Relaxed structures: Al0.8125Ga0.1875N/In0.25Al0.75N on Al0.5625Ga0.4375N(0001)

Each layer is strained to the substrate's lattice, and an alloy is one quasirandom cell.

Bulk In0.25Al0.75N, strained in its (0001) plane (12 Al, 4 In and 16 N atoms), relaxed in r2SCAN+rVV10:
32
Lattice="6.274 0 0 -3.137 5.4334 0 0 0 10.4934" pbc="T T T"
N 1.687 0.835 0.564
N 4.582 0.853 0.622
N -0.02 3.761 0.578
N 3.14 3.613 0.694
In 0.013 1.812 1.316
Al 3.124 1.791 1.296
Al -1.572 4.547 1.26
Al 1.557 4.54 1.251
N -1.668 4.616 3.137
N 1.665 4.597 3.155
N 3.124 1.8 3.252
N 0.014 1.692 3.392
Al 3.15 3.648 3.797
Al 1.563 0.879 3.931
Al 4.709 0.897 3.88
In -0.017 3.664 4.007
N 4.834 0.965 5.749
N 3.293 3.707 5.677
N 1.466 0.823 5.861
N -0.106 3.552 6.122
Al -0.001 1.768 6.586
In 3.152 1.833 6.577
Al -1.594 4.53 6.59
In 1.642 4.536 6.649
N -1.611 4.521 8.527
N -0.015 1.783 8.555
N 3.135 1.822 8.705
N 1.579 4.52 8.76
Al 1.564 0.884 9.189
Al -0.033 3.622 9.177
Al 4.691 0.904 9.257
Al 3.146 3.619 9.29

A superlattice of the two layers (37 Al, 5 Ga, 6 In and 48 N atoms), relaxed in r2SCAN:
96
Lattice="6.274 0 0 -3.137 5.4334 0 0 0 30.7335" pbc="T T T"
N 3.166 3.635 0.507
N 1.537 0.856 0.579
N 4.717 0.897 0.55
N -0.044 3.59 0.812
Al -0.01 1.764 1.228
Ga 3.128 1.804 1.202
Al -1.601 4.519 1.256
Ga 1.589 4.52 1.26
N -0.012 1.776 3.131
N -1.599 4.519 3.147
N 3.128 1.802 3.167
N 1.573 4.518 3.206
Al 1.555 0.891 3.74
Al -0.018 3.6 3.713
Al 4.698 0.897 3.753
Al 3.131 3.608 3.767
N 1.565 0.899 5.626
N 4.696 0.902 5.637
N -0.01 3.61 5.617
N 3.132 3.608 5.647
Al -0.004 1.803 6.214
Al 3.129 1.8 6.234
Al -1.572 4.522 6.214
Al 1.559 4.519 6.212
N 0.001 1.77 8.098
N 3.132 1.805 8.13
N -1.6 4.549 8.098
N 1.595 4.544 8.102
Al 1.562 0.902 8.719
Al 4.708 0.905 8.705
Ga -0.005 3.617 8.727
Al 3.138 3.623 8.696
N 1.533 0.891 10.62
N 4.748 0.931 10.595
N 3.176 3.649 10.579
N -0.031 3.605 10.679
Ga 3.142 1.823 11.225
Al -1.575 4.534 11.238
Ga 1.584 4.534 11.241
Al 0.004 1.81 11.257
N -1.573 4.534 13.132
N 0.006 1.821 13.17
N 3.147 1.833 13.169
N 1.588 4.536 13.19
Al 1.594 0.907 13.726
Al 4.696 0.913 13.748
Al 0.003 3.654 13.737
Al 3.15 3.631 13.772
N 1.712 0.855 15.592
N 4.59 0.86 15.618
N 0.01 3.784 15.621
N 3.149 3.627 15.688
In 0.022 1.821 16.305
Al 3.144 1.809 16.3
Al -1.557 4.562 16.258
Al 1.581 4.557 16.269
N -1.66 4.627 18.143
N 1.685 4.613 18.173
N 3.14 1.814 18.263
N 0.026 1.704 18.392
Al 3.165 3.659 18.804
Al 1.574 0.891 18.924
Al 4.724 0.912 18.882
In -0.005 3.675 18.997
N 3.299 3.713 20.688
N 4.841 0.974 20.756
N 1.472 0.83 20.864
N -0.101 3.559 21.122
Al 0.006 1.777 21.58
In 3.156 1.838 21.573
Al -1.587 4.536 21.586
In 1.646 4.543 21.642
N -1.61 4.523 23.53
N -0.015 1.785 23.558
N 3.132 1.822 23.707
N 1.577 4.521 23.761
Al 1.562 0.885 24.186
Al 4.69 0.906 24.247
Al -0.035 3.623 24.172
Al 3.145 3.62 24.278
N 1.679 0.831 26.063
N 4.575 0.851 26.108
N -0.028 3.756 26.08
N 3.135 3.61 26.177
Al -1.585 4.542 26.749
Al 1.556 4.539 26.724
In 0.001 1.803 26.807
Al 3.121 1.793 26.77
N -1.696 4.608 28.638
N 1.671 4.6 28.631
N 3.119 1.801 28.729
N -0.008 1.675 28.899
Al 3.126 3.634 29.305
Al 1.567 0.883 29.398
Al 4.682 0.884 29.376
In -0.013 3.668 29.439

A superlattice of the two layers (38 Al, 3 Ga, 7 In and 48 N atoms), relaxed in r2SCAN:
96
Lattice="6.274 0 0 -3.137 5.4334 0 0 0 30.7335" pbc="T T T"
N -0.024 1.766 0.596
N -1.614 4.512 0.605
N 3.123 1.797 0.799
N 1.559 4.511 0.841
Al -0.044 3.585 1.236
Al 1.532 0.877 1.264
Al 4.703 0.898 1.322
Al 3.136 3.609 1.332
N -0.032 3.596 3.146
N 1.544 0.884 3.156
N 4.696 0.899 3.196
N 3.133 3.606 3.202
Al 1.548 4.509 3.738
Al -0.012 1.795 3.763
Al 3.117 1.792 3.762
Al -1.581 4.514 3.764
N -0.005 1.763 5.639
N -1.607 4.54 5.64
N 1.585 4.532 5.63
N 3.121 1.795 5.659
Al 4.697 0.893 6.231
Al 3.127 3.613 6.229
Al 1.557 0.893 6.253
Ga -0.01 3.611 6.263
N 1.528 0.878 8.146
N 4.738 0.918 8.117
N 3.168 3.639 8.116
N -0.038 3.597 8.207
Al -0.004 1.798 8.768
Ga 3.136 1.807 8.752
Al -1.578 4.525 8.768
Ga 1.573 4.526 8.774
N -0.001 1.807 10.663
N 3.141 1.811 10.699
N -1.571 4.526 10.663
N 1.573 4.528 10.723
Al 1.571 0.905 11.251
Al 4.707 0.911 11.272
Al -0.003 3.618 11.265
Al 3.144 3.618 11.274
N 1.583 0.914 13.129
N 4.704 0.916 13.154
N 0.005 3.625 13.163
N 3.145 3.616 13.156
Al 0.014 1.8 13.72
Al -1.57 4.546 13.719
Al 1.585 4.538 13.733
Al 3.137 1.81 13.762
N 0.026 1.691 15.58
N -1.659 4.613 15.579
N 1.684 4.597 15.61
N 3.138 1.812 15.686
Al 4.745 0.918 16.229
Al 3.166 3.653 16.222
Al 1.551 0.898 16.277
In -0.005 3.62 16.353
N 4.872 1.005 18.1
N 3.304 3.721 18.085
N 1.463 0.851 18.217
N -0.092 3.571 18.479
In 3.166 1.836 18.92
Al -1.578 4.554 18.944
Al 0.017 1.798 18.96
In 1.647 4.571 18.99
N -0.002 1.802 20.922
N -1.595 4.541 20.882
N 3.148 1.836 21.055
N 1.591 4.54 21.11
Al 1.579 0.901 21.537
Al -0.019 3.643 21.522
Al 4.702 0.92 21.604
Al 3.158 3.636 21.623
N 1.697 0.845 23.405
N -0.012 3.776 23.419
N 4.589 0.865 23.464
N 3.148 3.624 23.526
In 0.022 1.825 24.137
Al 3.132 1.804 24.121
Al -1.566 4.557 24.087
Al 1.566 4.551 24.075
N -1.67 4.62 25.967
N 1.671 4.602 25.982
N 3.125 1.806 26.079
N 0.015 1.696 26.218
Al 3.151 3.65 26.619
Al 1.565 0.883 26.745
Al 4.709 0.901 26.691
In -0.015 3.67 26.814
N 3.285 3.7 28.506
N 4.825 0.961 28.561
N 1.464 0.818 28.675
N -0.113 3.548 28.932
Al -0.006 1.763 29.375
In 3.146 1.824 29.393
Al -1.597 4.526 29.397
In 1.63 4.534 29.455
